Relaxed structures from a DFT study of a Si vacancy near the interface of SiO2 on Si(110)

They can include metastable forms and reference structures, such as a clean host or a free molecule. Learned potentials proposed many of the starting structures, and made any amorphous part.

A periodic cell (H6O73Si151, charge -1, net moment 1 μB), relaxed in r2SCAN:
230
Lattice="10.8886 0 0 0 11.5491 0 -0.1241 0.8352 31.0585" pbc="T T T"
Si 1.523 4.133 0.537
Si 1.498 0.351 0.618
Si 7.925 2.198 0.64
Si 7.962 6.123 0.644
Si 2.868 6.084 0.689
Si 1.437 7.935 0.691
Si 2.724 9.906 0.73
Si 2.906 2.235 0.77
Si 8.067 9.965 0.817
Si 6.625 0.249 0.853
Si 6.671 4.175 0.853
Si 6.685 8.075 0.868
Si 9.501 2.248 2.441
Si 0.027 4.166 2.438
Si 0.012 0.345 2.496
Si 9.515 6.091 2.46
Si -0.005 8.006 2.567
Si 9.54 9.956 2.63
Si 4.064 6.089 2.711
Si 3.985 9.931 2.725
Si 5.34 0.296 2.78
Si 4.044 2.257 2.794
Si 5.396 4.169 2.787
Si 5.379 8.042 2.79
Si 1.282 0.337 4.518
Si 8.177 2.25 4.455
Si 1.272 4.187 4.489
Si 8.181 6.102 4.472
Si 6.812 0.322 4.592
Si 2.626 2.263 4.623
Si 6.831 4.178 4.603
Si 2.648 6.101 4.574
Si 1.29 8.02 4.555
Si 6.819 8.03 4.62
Si 2.627 9.954 4.616
Si 8.18 9.954 4.572
Si 9.481 2.253 6.424
Si 10.825 4.193 6.441
Si 5.419 0.334 6.497
Si 10.845 0.34 6.468
Si 4.057 2.267 6.49
Si 5.43 4.187 6.494
Si 4.057 6.11 6.476
Si 9.469 6.128 6.456
Si 5.419 8.045 6.523
Si 10.848 8.032 6.499
Si 4.039 9.964 6.521
Si 9.496 9.961 6.516
Si 6.75 0.325 8.435
Si 1.316 0.356 8.4
Si 2.705 2.259 8.397
Si 8.12 2.253 8.36
Si 1.335 4.182 8.354
Si 6.775 4.189 8.414
Si 2.702 6.105 8.401
Si 8.087 6.145 8.393
Si 1.343 8.034 8.418
Si 6.717 8.094 8.491
Si 2.674 9.983 8.462
Si 8.15 9.978 8.453
Si 9.536 2.222 10.241
Si 4.027 2.27 10.341
Si -0.042 4.186 10.269
Si 5.421 4.168 10.33
Si 4.068 6.112 10.329
Si 9.499 6.121 10.278
Si -0.022 8.044 10.344
Si 9.597 10.033 10.34
Si 5.367 0.329 10.356
Si 0.137 0.411 10.432
Si 5.308 8.112 10.427
Si 3.849 10.066 10.522
Si 2.509 2.061 12.112
Si 8.196 2.167 12.172
Si 1.371 4.13 12.158
Si 6.817 4.106 12.226
Si 2.703 6.08 12.229
Si 8.135 6.058 12.196
Si 8.194 9.905 12.229
Si 6.8 11.808 12.228
Si 1.327 8.015 12.296
Si 6.786 8.013 12.269
Si 2.354 10.136 12.541
Si 9.751 1.977 13.94
Si 0.344 11.514 13.908
Si 4 2.135 13.993
Si 0.01 4.033 14.065
Si 5.404 4.043 14.107
Si 4.112 6.039 14.116
Si 9.501 5.959 14.107
Si 9.568 9.828 14.149
Si 5.408 11.812 14.128
Si -0.033 7.865 14.202
Si 5.408 7.988 14.189
Si 4.005 9.902 14.246
Si 8.363 2.073 15.893
Si 1.49 4.042 15.906
Si 2.799 2.094 15.998
Si 6.862 3.971 15.963
Si 2.744 6.005 16.011
Si 8.068 5.978 15.954
Si 8.118 9.863 16.022
Si 1.372 11.761 16.04
Si 6.826 11.813 16.011
Si 1.328 7.908 16.149
Si 6.724 7.948 16.158
Si 2.716 9.833 16.233
Si 0.203 4.144 17.799
Si 9.513 5.878 17.768
Si 4.153 2.12 17.942
Si 9.69 2.265 17.863
Si 5.533 4.012 17.931
Si 4.098 5.898 17.919
Si 9.447 9.921 17.933
Si 10.687 7.904 17.976
Si 5.51 11.749 17.968
Si 0.004 11.763 17.977
Si 5.321 7.878 18.143
Si 4.046 9.921 18.187
H 3.255 2.152 19.137
O 8.633 2.689 19.07
O 8.635 5.445 19.111
O 1.017 4.303 19.246
O 6.413 4.047 19.342
O 3.203 5.793 19.302
O 8.583 10.06 19.346
O 0.935 11.564 19.332
O 6.473 11.68 19.312
O 6.127 7.597 19.581
O 3.218 10.267 19.594
Si 7.997 4.06 19.663
Si 1.949 5.266 20.16
Si 0.324 7.876 20.247
Si 7.466 10.81 20.234
Si 1.808 10.629 20.327
O 1.126 6.538 20.723
O 1.094 9.231 20.702
H 9.913 7.876 20.947
Si 6.13 8.14 21.094
O 6.687 9.66 21.073
O 8.322 4.042 21.23
O 8.111 11.847 21.299
O 2.475 4.443 21.44
O 1.927 11.43 21.723
O 4.647 8.185 21.768
O 6.988 7.162 22.084
O 4.946 3.938 22.332
O 3.099 2.053 22.377
Si 3.351 3.644 22.503
Si 8.739 4.554 22.684
Si 7.707 0.796 22.782
O 6.607 1.972 22.779
O 9.197 6.116 22.767
Si 2.072 0.938 22.932
O 9.972 3.687 23.238
Si 8.117 7.228 23.257
O 0.704 1.655 23.428
Si 6.084 3.383 23.355
Si 4.462 8.304 23.372
O 8.434 8.823 23.427
O 9.025 1.248 23.577
O 7.371 4.348 23.552
O 7.023 11.122 23.557
O 3.221 9.25 23.742
Si 10.209 2.262 23.971
O 2.939 4.029 24.035
O 4.125 6.837 23.993
O 5.835 8.882 24.025
Si 7.245 9.669 24.179
O 2.671 11.735 24.24
H 0.385 9.135 24.57
O 0.789 10.004 24.597
Si 2.385 10.219 24.736
O 5.35 3.261 24.808
O 7.847 6.812 24.823
Si 3.899 3.78 25.325
Si 3.617 6.684 25.528
O 10.125 2.518 25.579
O 2.016 6.968 25.633
O 7.619 9.885 25.739
O 10.299 7.163 25.907
O 9.097 4.879 26.135
O 3.996 5.213 26.086
Si 8.824 6.471 26.073
H 6.729 12.236 26.237
O 3.269 2.664 26.292
O 2.865 9.985 26.271
O 4.388 7.822 26.366
Si 9.473 3.429 26.75
Si 0.815 7.034 26.714
Si 6.796 10.869 26.751
O 5.319 10.273 26.913
Si 4.089 9.264 27.045
O 8.13 2.806 27.418
O 8.142 7.045 27.419
O 1.379 1.3 27.572
O 0.884 5.736 27.644
Si 2.657 2.27 27.723
O 1.017 8.286 27.701
O 10.488 3.568 28.008
O 7.486 10.857 28.212
O 9.868 12.026 28.346
O 2.189 3.624 28.488
O 9.691 9.425 28.509
O 3.748 1.482 28.626
Si 0.807 4.456 28.605
O 3.875 8.915 28.612
O 7.381 4.971 28.706
Si 0.546 12.123 28.749
Si 7.448 3.373 28.778
Si 7.422 6.57 28.783
O 5.922 2.862 28.851
O 5.913 7.164 28.863
Si 0.365 9.18 28.863
O 1.12 10.614 28.913
Si 8.932 10.807 28.886
Si 4.766 8.019 29.634
Si 4.803 2.075 29.7
O 8.294 2.935 30.1
O 0.574 4.888 30.144
O 8.296 7.01 30.087
O 0.679 1.341 30.17
O 0.479 8.525 30.332
O 3.76 7.031 30.433
O 8.834 10.905 30.489
O 5.533 0.919 30.559
O 5.519 9.027 30.644
H 3.545 10.737 30.649
O 3.998 3.058 30.698
H 5.594 5.067 30.774

A periodic cell (H6O73Si151, charge -1, net moment 1 μB), relaxed in r2SCAN:
230
Lattice="10.8886 0 0 0 11.5491 0 -0.1241 0.8352 31.0585" pbc="T T T"
Si 1.511 4.123 0.542
Si 1.49 0.346 0.63
Si 7.918 2.192 0.648
Si 7.955 6.117 0.64
Si 2.856 6.075 0.697
Si 1.427 7.928 0.695
Si 2.714 9.9 0.731
Si 2.897 2.229 0.782
Si 8.057 9.963 0.822
Si 6.617 0.245 0.862
Si 6.663 4.169 0.857
Si 6.679 8.069 0.871
Si 0.017 4.158 2.445
Si 0.002 0.341 2.515
Si 9.489 2.242 2.455
Si 9.504 6.083 2.462
Si 10.871 8.001 2.571
Si 9.529 9.952 2.637
Si 4.054 6.082 2.718
Si 3.977 9.928 2.723
Si 5.332 0.294 2.79
Si 4.035 2.251 2.808
Si 5.389 4.163 2.794
Si 5.369 8.036 2.79
Si 1.272 0.334 4.542
Si 8.171 2.245 4.478
Si 1.264 4.179 4.493
Si 8.17 6.093 4.475
Si 6.801 0.322 4.605
Si 2.618 2.258 4.641
Si 6.818 4.17 4.615
Si 2.636 6.095 4.579
Si 1.278 8.015 4.557
Si 6.809 8.023 4.621
Si 2.618 9.95 4.613
Si 8.166 9.951 4.578
Si 10.824 4.186 6.447
Si 5.409 0.335 6.512
Si 10.831 0.336 6.499
Si 4.036 2.259 6.519
Si 9.472 2.255 6.457
Si 5.411 4.181 6.506
Si 4.038 6.103 6.482
Si 9.465 6.113 6.456
Si 5.403 8.034 6.518
Si 10.833 8.029 6.499
Si 4.032 9.963 6.51
Si 9.481 9.957 6.522
Si 1.309 0.345 8.439
Si 6.748 0.344 8.445
Si 2.679 2.263 8.437
Si 8.111 2.269 8.402
Si 1.318 4.19 8.369
Si 6.744 4.185 8.431
Si 2.683 6.114 8.406
Si 8.092 6.124 8.391
Si 1.328 8.042 8.416
Si 8.109 9.965 8.44
Si 6.725 8.055 8.464
Si 2.682 9.978 8.452
Si 9.458 2.284 10.347
Si 5.383 4.186 10.35
Si 10.845 4.189 10.289
Si 4.033 6.118 10.337
Si 9.485 6.118 10.294
Si -0.035 8.04 10.342
Si 5.414 0.36 10.388
Si 10.818 0.364 10.373
Si 4.013 2.258 10.374
Si 5.354 8.072 10.399
Si 3.987 10.022 10.425
Si 9.49 9.965 10.353
Si 1.27 4.2 12.246
Si 6.793 4.171 12.225
Si 8.12 6.125 12.214
Si 6.851 0.401 12.277
Si 2.615 2.263 12.282
Si 2.674 6.101 12.251
Si 1.331 8.049 12.28
Si 6.77 8.058 12.286
Si 8.14 9.975 12.28
Si 1.109 0.441 12.427
Si 8.254 2.343 12.379
Si 2.576 10.047 12.364
Si 10.663 4.016 14.05
Si 4.07 2.198 14.135
Si 5.443 4.114 14.145
Si 4.093 6.074 14.137
Si 9.525 6.085 14.097
Si -0.022 8.014 14.198
Si 5.396 8.014 14.209
Si 4.034 9.947 14.232
Si 9.482 9.924 14.225
Si 5.445 11.848 14.159
Si 10.532 0.483 14.445
Si 8.648 1.94 15.657
Si 1.391 4.092 15.827
Si 7.026 3.905 15.882
Si 8.098 5.995 15.947
Si 2.691 6.031 16
Si 6.899 11.845 16.015
Si 2.741 2.176 16.055
Si 1.32 7.967 16.144
Si 8.053 9.818 16.079
Si 1.301 11.85 16.138
Si 6.687 7.912 16.189
Si 2.666 9.911 16.17
Si 9.706 2.274 17.804
Si 5.612 4.019 17.829
Si 0.204 4.157 17.78
Si 9.53 5.905 17.772
Si 4.177 2.172 17.939
Si 4.103 5.879 17.865
Si 5.529 11.791 17.945
Si 10.696 7.938 17.982
Si 9.424 9.932 17.963
Si 5.255 7.891 18.131
Si 4.02 9.98 18.127
Si -0.019 11.786 18.078
O 8.554 2.731 18.91
O 8.649 5.484 19.12
H 3.364 2.244 19.192
O 1.038 4.279 19.219
O 6.405 4.12 19.293
O 3.291 5.653 19.286
O 6.448 11.679 19.316
O 8.554 10.042 19.374
O 3.198 10.345 19.536
O 0.856 11.57 19.462
Si 7.99 4.085 19.609
O 6.053 7.634 19.577
Si 1.993 5.216 20.129
Si 0.388 7.865 20.236
Si 7.436 10.809 20.244
Si 1.821 10.631 20.359
O 1.212 6.525 20.661
O 1.177 9.198 20.723
H 9.993 7.846 20.964
Si 6.083 8.154 21.095
O 6.649 9.67 21.092
O 8.346 3.983 21.172
O 8.087 11.849 21.302
O 2.454 4.401 21.439
O 4.606 8.2 21.783
O 1.971 11.392 21.774
O 6.947 7.162 22.069
O 4.931 3.927 22.325
O 3.106 2.032 22.409
Si 3.341 3.627 22.509
Si 8.731 4.531 22.628
O 9.166 6.101 22.707
Si 7.692 0.786 22.789
O 6.579 1.95 22.795
Si 2.074 0.924 22.964
O 9.961 3.681 23.22
Si 8.092 7.205 23.229
Si 6.071 3.375 23.346
O 0.694 1.645 23.423
Si 4.44 8.306 23.389
O 8.417 8.799 23.417
O 7.362 4.338 23.495
O 9.012 1.248 23.574
O 7.026 11.107 23.569
O 3.208 9.255 23.781
Si 10.199 2.26 23.96
O 2.932 4.026 24.039
O 4.105 6.835 24.003
O 5.823 8.871 24.033
Si 7.239 9.649 24.18
O 2.649 11.741 24.294
H 0.38 9.125 24.548
O 0.772 9.995 24.636
O 5.351 3.28 24.809
O 7.841 6.78 24.797
Si 2.368 10.22 24.773
Si 3.895 3.78 25.328
Si 3.597 6.679 25.536
O 10.116 2.518 25.57
O 1.995 6.961 25.639
O 7.612 9.858 25.743
O 10.279 7.153 25.909
O 9.08 4.867 26.138
O 3.978 5.209 26.096
Si 8.805 6.458 26.061
H 6.718 12.212 26.224
O 3.272 2.658 26.296
O 2.85 9.987 26.307
O 4.367 7.815 26.379
Si 9.465 3.419 26.748
Si 0.794 7.03 26.718
Si 6.79 10.849 26.749
O 5.315 10.253 26.928
Si 4.077 9.255 27.063
O 8.125 2.793 27.425
O 8.112 7.035 27.404
O 1.375 1.296 27.583
Si 2.654 2.269 27.726
O 0.863 5.737 27.656
O 0.999 8.284 27.703
O 10.482 3.558 28.005
O 7.481 10.857 28.211
O 9.863 12.024 28.354
O 2.183 3.625 28.486
O 9.68 9.423 28.518
O 3.743 1.483 28.634
Si 0.796 4.449 28.606
O 3.862 8.904 28.629
O 7.381 4.962 28.712
Si 7.446 3.363 28.785
Si 7.41 6.562 28.778
Si 0.54 12.12 28.759
O 5.919 2.858 28.866
O 5.899 7.148 28.87
Si 0.354 9.176 28.868
O 1.111 10.61 28.925
Si 8.923 10.807 28.89
Si 4.757 8.007 29.644
Si 4.796 2.072 29.71
O 8.293 2.928 30.11
O 0.564 4.872 30.15
O 8.286 7.008 30.082
O 0.669 1.336 30.183
O 0.47 8.518 30.336
O 3.754 7.019 30.447
O 8.822 10.907 30.493
O 5.521 0.914 30.571
O 5.513 9.018 30.648
H 3.531 10.734 30.647
O 3.989 3.054 30.711
H 5.584 5.057 30.78

A periodic cell (H6O73Si151), relaxed in r2SCAN:
230
Lattice="10.8886 0 0 0 11.5491 0 -0.1241 0.8352 31.0585" pbc="T T T"
Si 1.535 4.054 0.536
Si 1.515 0.276 0.615
Si 7.937 2.115 0.629
Si 7.964 6.039 0.64
Si 2.876 6.004 0.676
Si 1.445 7.856 0.661
Si 2.734 9.825 0.695
Si 6.634 0.165 0.828
Si 2.918 2.157 0.779
Si 8.081 9.884 0.801
Si 6.68 4.087 0.856
Si 6.693 7.994 0.852
Si 9.512 2.142 2.442
Si 0.041 4.056 2.439
Si 0.023 0.24 2.494
Si 9.527 5.978 2.45
Si 0.004 7.896 2.546
Si 9.552 9.85 2.617
Si 4.076 5.984 2.699
Si 3.999 9.827 2.682
Si 5.352 0.195 2.763
Si 4.056 2.152 2.809
Si 5.409 4.062 2.795
Si 5.389 7.937 2.771
Si 1.298 0.214 4.513
Si 8.195 2.128 4.464
Si 1.289 4.06 4.489
Si 8.195 5.968 4.46
Si 1.299 7.889 4.536
Si 8.184 9.832 4.548
Si 6.824 0.207 4.579
Si 2.641 2.139 4.647
Si 6.841 4.048 4.615
Si 2.668 5.969 4.568
Si 6.84 7.897 4.59
Si 2.64 9.827 4.566
Si 9.503 2.118 6.445
Si 10.849 4.053 6.445
Si 4.081 9.816 6.433
Si 5.436 0.206 6.486
Si 10.85 0.193 6.459
Si 4.055 2.122 6.538
Si 5.457 4.018 6.527
Si 4.08 5.953 6.475
Si 9.473 5.963 6.45
Si 5.44 7.886 6.481
Si 10.839 7.885 6.473
Si 9.496 9.825 6.488
Si 2.727 9.811 8.342
Si 8.212 2.072 8.434
Si 1.337 4.047 8.376
Si 8.084 5.942 8.387
Si 2.709 5.97 8.388
Si 1.346 7.894 8.375
Si 6.761 7.904 8.426
Si 8.124 9.83 8.398
Si 1.351 11.717 8.377
Si 6.763 11.761 8.432
Si 2.681 2.109 8.459
Si 6.762 3.977 8.493
Si -0.019 4.033 10.309
Si 9.479 5.95 10.278
Si 4.064 5.989 10.318
Si 10.843 7.859 10.285
Si 4.02 9.85 10.305
Si 9.534 9.814 10.284
Si 5.372 11.779 10.35
Si 9.659 2.008 10.366
Si 5.322 3.989 10.402
Si 5.409 7.931 10.354
Si 0.215 11.551 10.431
Si 3.862 2.049 10.502
Si 2.447 10.019 12.044
Si 8.176 2.176 12.194
Si 6.785 4.102 12.241
Si 2.708 6.041 12.224
Si 8.121 6.05 12.201
Si 1.32 7.963 12.203
Si 8.201 9.921 12.214
Si 6.789 11.811 12.23
Si 1.309 4.132 12.253
Si 6.797 8.016 12.263
Si 2.385 2.036 12.52
Si 0.3 0.581 13.977
Si 9.696 10.108 14.039
Si 9.562 2.285 14.082
Si -0.055 4.252 14.15
Si 4.097 6.123 14.118
Si 9.473 6.177 14.121
Si -0.007 8.072 14.148
Si 5.352 8.102 14.131
Si 3.886 10.025 14.064
Si 5.388 11.862 14.126
Si 4.043 2.229 14.183
Si 5.409 4.148 14.153
Si 8.186 10.036 15.946
Si 8.229 2.256 16.001
Si 1.471 4.186 15.955
Si 6.8 4.161 16.046
Si 2.728 6.144 16.014
Si 8.036 6.155 15.967
Si 6.793 11.912 16.025
Si 1.311 8.047 16.119
Si 6.712 8.143 16.102
Si 2.67 9.987 16.118
Si 1.354 11.961 16.089
Si 2.806 2.255 16.156
Si 0.173 4.283 17.838
Si 9.489 6.03 17.783
Si 9.638 2.409 17.908
Si 4.059 6.062 17.939
Si 9.44 10.034 17.913
Si 5.489 4.19 18.017
Si 10.697 8.034 17.972
Si -0.047 11.905 18.015
Si 5.483 11.861 17.987
Si 4.166 2.262 18.072
Si 5.315 8.033 18.115
Si 4 10.05 18.111
O 8.58 2.842 19.103
O 8.622 5.601 19.13
H 3.314 2.254 19.299
O 1 4.436 19.274
O 3.131 6.009 19.299
O 8.525 10.129 19.29
O 6.434 11.751 19.328
O 6.391 4.25 19.407
O 0.879 11.702 19.366
O 3.126 10.346 19.493
O 6.107 7.735 19.553
Si 7.979 4.225 19.706
Si 1.93 5.406 20.19
Si 7.449 10.88 20.23
Si 0.292 7.986 20.261
Si 1.773 10.733 20.314
O 1.044 9.35 20.713
O 1.077 6.65 20.772
H 9.855 7.986 20.908
Si 6.13 8.219 21.094
O 6.691 9.737 21.089
O 8.338 4.173 21.255
O 8.125 11.911 21.276
O 2.518 4.567 21.431
O 1.978 11.512 21.705
O 4.647 8.249 21.764
O 7.003 7.234 22.065
O 3.112 2.144 22.346
O 4.969 4.018 22.336
Si 3.372 3.734 22.496
O 6.632 2.043 22.744
Si 8.758 4.633 22.724
Si 7.726 0.861 22.764
O 9.21 6.196 22.801
Si 2.109 1.015 22.922
O 9.996 3.754 23.247
Si 8.112 7.298 23.268
O 0.735 1.718 23.414
Si 6.102 3.438 23.355
Si 4.458 8.36 23.372
O 8.427 8.89 23.441
O 9.055 1.309 23.537
O 7.388 4.399 23.58
O 7.039 11.198 23.552
O 3.21 9.296 23.745
Si 10.236 2.315 23.956
O 2.95 4.084 24.032
O 4.135 6.881 23.975
O 5.829 8.955 24.016
Si 7.238 9.744 24.182
O 2.716 11.8 24.222
H 0.378 9.255 24.634
O 0.803 10.114 24.603
Si 2.405 10.292 24.738
O 5.354 3.275 24.795
O 7.836 6.864 24.83
Si 3.91 3.806 25.32
Si 3.624 6.701 25.508
O 10.145 2.539 25.566
O 2.016 6.944 25.612
O 7.601 9.95 25.743
O 10.299 7.147 25.911
O 9.07 4.878 26.116
O 4.03 5.239 26.074
Si 8.815 6.475 26.067
H 6.674 0.721 26.301
O 3.27 2.689 26.282
O 4.378 7.851 26.344
O 2.885 10.038 26.272
Si 9.475 3.436 26.735
Si 0.824 7.021 26.701
Si 6.78 10.896 26.788
O 5.322 10.269 26.986
Si 4.079 9.273 27.058
O 8.147 2.781 27.407
O 8.139 7.026 27.426
O 1.389 1.293 27.568
Si 2.667 2.269 27.711
O 0.902 5.749 27.67
O 1.041 8.297 27.656
O 10.49 3.582 27.991
O 7.502 10.862 28.234
O 9.886 12.008 28.354
O 2.196 3.613 28.49
O 9.711 9.405 28.488
O 3.76 1.467 28.601
Si 0.815 4.449 28.602
O 3.855 8.868 28.615
O 7.39 4.927 28.707
Si 0.565 12.103 28.745
Si 7.468 3.329 28.775
Si 7.418 6.526 28.777
Si 0.386 9.159 28.838
O 5.946 2.812 28.864
O 5.905 7.107 28.851
O 1.138 10.594 28.913
Si 8.955 10.783 28.884
Si 4.757 7.961 29.619
Si 4.816 2.02 29.691
O 8.319 2.883 30.095
O 8.292 6.955 30.088
O 0.699 1.307 30.175
O 0.576 4.838 30.154
O 0.502 8.469 30.293
O 3.762 6.96 30.421
O 5.533 0.845 30.541
O 8.871 10.845 30.493
O 5.518 8.955 30.639
H 3.544 10.661 30.605
O 4.014 2.984 30.715
H 5.588 4.982 30.789

A periodic cell (H6O73Si151), relaxed in r2SCAN:
230
Lattice="10.8886 0 0 0 11.5491 0 -0.1241 0.8352 31.0585" pbc="T T T"
Si 1.522 4.07 0.544
Si 1.504 0.294 0.618
Si 7.924 2.137 0.629
Si 7.954 6.056 0.633
Si 2.863 6.023 0.683
Si 1.435 7.875 0.676
Si 2.724 9.843 0.714
Si 6.629 0.182 0.837
Si 2.91 2.175 0.78
Si 8.07 9.898 0.809
Si 6.667 4.108 0.855
Si 6.684 8.009 0.861
Si 9.498 2.162 2.443
Si 0.009 0.259 2.491
Si 0.028 4.077 2.451
Si 9.513 5.999 2.453
Si -0.01 7.915 2.557
Si 9.538 9.867 2.628
Si 4.064 6 2.71
Si 3.992 9.844 2.703
Si 5.348 0.21 2.771
Si 4.051 2.169 2.805
Si 5.401 4.082 2.798
Si 5.381 7.951 2.784
Si 1.286 0.231 4.505
Si 8.182 2.146 4.469
Si 1.275 4.077 4.504
Si 8.188 5.99 4.471
Si 1.29 7.911 4.544
Si 6.816 0.219 4.588
Si 2.629 2.157 4.633
Si 6.833 4.071 4.618
Si 2.648 5.99 4.577
Si 6.824 7.914 4.612
Si 2.629 9.845 4.587
Si 8.179 9.843 4.568
Si 9.489 2.135 6.447
Si 5.413 0.215 6.484
Si 10.845 0.211 6.45
Si 4.05 2.147 6.509
Si 5.431 4.062 6.515
Si 10.839 4.066 6.468
Si 4.047 5.974 6.489
Si 9.483 5.991 6.455
Si 5.416 7.9 6.505
Si 10.857 7.899 6.496
Si 4.052 9.831 6.474
Si 9.495 9.828 6.512
Si 1.356 11.748 8.349
Si 2.699 2.139 8.428
Si 8.116 2.124 8.385
Si 1.317 4.049 8.414
Si 6.768 4.053 8.45
Si 2.715 5.945 8.439
Si 8.116 5.986 8.394
Si 1.355 7.886 8.419
Si 2.706 9.821 8.407
Si 8.101 9.819 8.418
Si 6.749 11.757 8.415
Si 6.728 7.892 8.456
Si -0.017 11.743 10.246
Si 9.495 2.097 10.309
Si 10.825 4.043 10.348
Si 9.485 5.984 10.317
Si -0.026 7.904 10.333
Si 9.494 9.824 10.312
Si 5.392 11.764 10.337
Si 4.03 2.147 10.373
Si 5.487 4 10.428
Si 4.029 5.905 10.416
Si 5.35 7.873 10.391
Si 4.029 9.838 10.361
Si 8.11 9.782 12.218
Si 6.792 11.73 12.226
Si 1.272 11.787 12.207
Si 2.621 2.168 12.273
Si 2.589 5.928 12.321
Si 8.137 5.965 12.255
Si 1.328 7.929 12.275
Si 6.743 7.883 12.284
Si 2.666 9.873 12.288
Si 8.371 1.912 12.38
Si 6.934 3.935 12.355
Si 1.119 3.995 12.4
Si 10.573 0.396 13.93
Si 4.055 2.189 14.138
Si 9.469 9.882 14.127
Si 5.447 11.851 14.15
Si 5.435 4.101 14.174
Si 4.071 6.053 14.153
Si 9.466 6.085 14.186
Si -0.022 7.978 14.197
Si 5.376 8.005 14.213
Si 4.025 9.944 14.224
Si 10.542 3.983 14.435
Si 8.589 2.565 15.766
Si 1.135 0.432 15.93
Si 7.01 0.555 15.911
Si 2.707 2.21 16.049
Si 1.411 4.165 16.021
Si 6.85 4.189 16.048
Si 2.692 6.11 16.037
Si 8.034 6.202 16.026
Si 8.089 10.019 16.024
Si 2.567 10.023 16.1
Si 1.288 8.03 16.161
Si 6.67 8.125 16.188
Si 9.474 6.012 17.842
Si 5.586 11.942 17.848
Si 9.661 2.445 17.892
Si 9.412 10.03 17.949
Si 4.131 2.239 17.951
Si 5.475 4.168 17.984
Si 0.193 4.291 17.952
Si 4.038 6.048 17.951
Si 10.669 8.027 18.019
Si 4.011 10.152 18.024
Si 10.807 11.914 17.974
Si 5.234 8.048 18.116
O 8.483 2.816 18.995
O 8.55 5.572 19.15
H 3.31 2.198 19.198
O 6.445 11.755 19.244
O 3.162 5.948 19.34
O 8.529 10.13 19.346
O 0.92 11.736 19.274
O 6.321 4.196 19.414
O 0.982 4.458 19.398
O 3.261 10.566 19.453
O 6.03 7.789 19.557
Si 7.917 4.175 19.687
Si 1.858 10.833 20.243
Si 7.413 10.908 20.218
Si 1.946 5.436 20.263
Si 0.372 8.061 20.28
O 1.234 9.392 20.599
O 1.135 6.721 20.806
H 9.988 8.155 21.022
Si 6.073 8.266 21.096
O 6.623 9.789 21.083
O 8.328 4.079 21.228
O 8.057 11.96 21.263
O 2.504 4.624 21.528
O 1.969 11.597 21.654
O 4.599 8.278 21.782
O 6.959 7.272 22.047
O 3.117 2.185 22.386
O 4.962 4.059 22.384
Si 3.369 3.77 22.56
Si 8.745 4.626 22.677
O 9.166 6.199 22.709
Si 7.695 0.884 22.767
O 6.583 2.048 22.789
Si 2.098 1.048 22.914
O 9.996 3.787 23.236
Si 8.092 7.303 23.23
O 0.719 1.74 23.407
Si 6.093 3.46 23.388
Si 4.432 8.373 23.393
O 8.409 8.894 23.423
O 9.036 1.349 23.51
O 7.393 4.409 23.562
O 7.048 11.205 23.563
O 3.18 9.297 23.776
Si 10.221 2.344 23.943
O 4.128 6.891 24
O 5.809 8.974 24.019
O 2.953 4.104 24.098
Si 7.229 9.745 24.181
O 2.689 11.806 24.203
O 0.773 10.134 24.618
H 0.34 9.284 24.716
O 5.373 3.321 24.844
O 7.849 6.859 24.796
Si 2.375 10.31 24.751
Si 3.925 3.834 25.375
Si 3.616 6.721 25.534
O 10.125 2.556 25.555
O 2.006 6.948 25.632
O 7.591 9.936 25.746
O 10.29 7.163 25.921
O 9.063 4.892 26.12
O 4.036 5.271 26.125
Si 8.804 6.487 26.057
H 6.705 0.725 26.293
O 3.292 2.704 26.326
O 2.861 10.075 26.287
O 4.358 7.889 26.355
Si 9.462 3.448 26.733
Si 0.812 7.028 26.716
Si 6.78 10.9 26.784
O 5.307 10.306 26.976
Si 4.062 9.312 27.066
O 8.132 2.797 27.404
O 8.107 7.038 27.406
O 1.376 1.305 27.573
Si 2.655 2.277 27.736
O 0.881 5.758 27.686
O 1.034 8.305 27.67
O 10.477 3.586 27.992
O 7.492 10.856 28.236
O 9.872 12.014 28.358
O 2.177 3.621 28.512
O 9.703 9.41 28.497
O 3.734 1.465 28.633
Si 0.794 4.455 28.615
O 3.848 8.909 28.625
O 7.357 4.943 28.699
Si 0.552 12.113 28.748
Si 7.447 3.345 28.77
Si 7.396 6.543 28.766
Si 0.378 9.169 28.849
O 5.929 2.815 28.858
O 5.886 7.134 28.851
O 1.128 10.605 28.919
Si 8.943 10.787 28.89
Si 4.743 7.989 29.625
Si 4.806 2.03 29.702
O 8.299 2.907 30.092
O 8.274 6.968 30.077
O 0.686 1.319 30.178
O 0.551 4.846 30.167
O 0.493 8.486 30.308
O 3.744 6.989 30.424
O 8.858 10.855 30.499
O 5.527 0.859 30.552
H 3.541 10.675 30.63
O 4.011 3.005 30.72
O 5.506 8.975 30.651
H 5.574 5.003 30.789
